Relaxed crystal structures

NbCrCo2 (Fm-3m), relaxed in r2SCAN:
{"group": "Fm-3m", "cell": {"a": 5.952}, "sites": [["Nb", "4a", 0, 0, 0], ["Cr", "4b", 0.5, 0.5, 0.5], ["Co", "8c", 0.25, 0.25, 0.25]]}

NbCrCo2 (P3m1), relaxed in r2SCAN:
{"group": "P3m1", "cell": {"a": 4.758, "c": 8.006}, "sites": [["Cr", "1b", "1/3", "2/3", 0.063], ["Nb", "1b", "1/3", "2/3", 0.4149], ["Nb", "1c", "2/3", "1/3", 0.5687], ["Nb", "1c", "2/3", "1/3", 0.9343], ["Cr", "1a", 0, 0, 0.0034], ["Cr", "1a", 0, 0, 0.5052], ["Co", "3d", 0.8285, 0.1715, 0.248], ["Co", "3d", 0.1717, 0.8283, 0.7522]]}

NbCrCo2 (Cmcm), relaxed in r2SCAN:
{"group": "Cmcm", "cell": {"a": 5.879, "b": 8.471, "c": 4.245}, "sites": [["Nb", "4c", 0, 0.3629, 0.25], ["Cr", "4c", 0, 0.8757, 0.25], ["Co", "8g", 0.251, 0.1182, 0.25]]}

NbCrCo2 (Cmcm), no spin, relaxed in r2SCAN:
{"group": "Cmcm", "cell": {"a": 5.138, "b": 9.119, "c": 4.186}, "sites": [["Nb", "4c", 0, 0.3326, 0.25], ["Cr", "4c", 0, 0.8643, 0.25], ["Co", "8g", 0.2448, 0.0844, 0.25]]}

NbCrCo2 (P4/mmm), relaxed in r2SCAN:
{"group": "P4/mmm", "cell": {"a": 3.051, "c": 5.756}, "sites": [["Nb", "1a", 0, 0, 0], ["Cr", "1b", 0, 0, 0.5], ["Co", "2h", 0.5, 0.5, 0.2505]]}

NbCrCo2 (F-43m), relaxed in r2SCAN:
{"group": "F-43m", "cell": {"a": 5.933}, "sites": [["Nb", "4a", 0, 0, 0], ["Co", "4b", 0.5, 0.5, 0.5], ["Cr", "4c", 0.25, 0.25, 0.25], ["Co", "4d", 0.75, 0.75, 0.75]]}

NbCrCo2 (I4/mmm), relaxed in r2SCAN:
{"group": "I4/mmm", "cell": {"a": 4.177, "c": 12.098}, "sites": [["Nb", "4e", 0, 0, 0.1301], ["Cr", "4e", 0, 0, 0.3797], ["Co", "4c", 0, 0.5, 0], ["Co", "4d", 0, 0.5, 0.25]]}

NbCrCo2 (P4/mmm), relaxed in r2SCAN:
{"group": "P4/mmm", "cell": {"a": 4.166, "c": 3.041}, "sites": [["Nb", "1a", 0, 0, 0], ["Cr", "1c", 0.5, 0.5, 0], ["Co", "2e", 0, 0.5, 0.5]]}
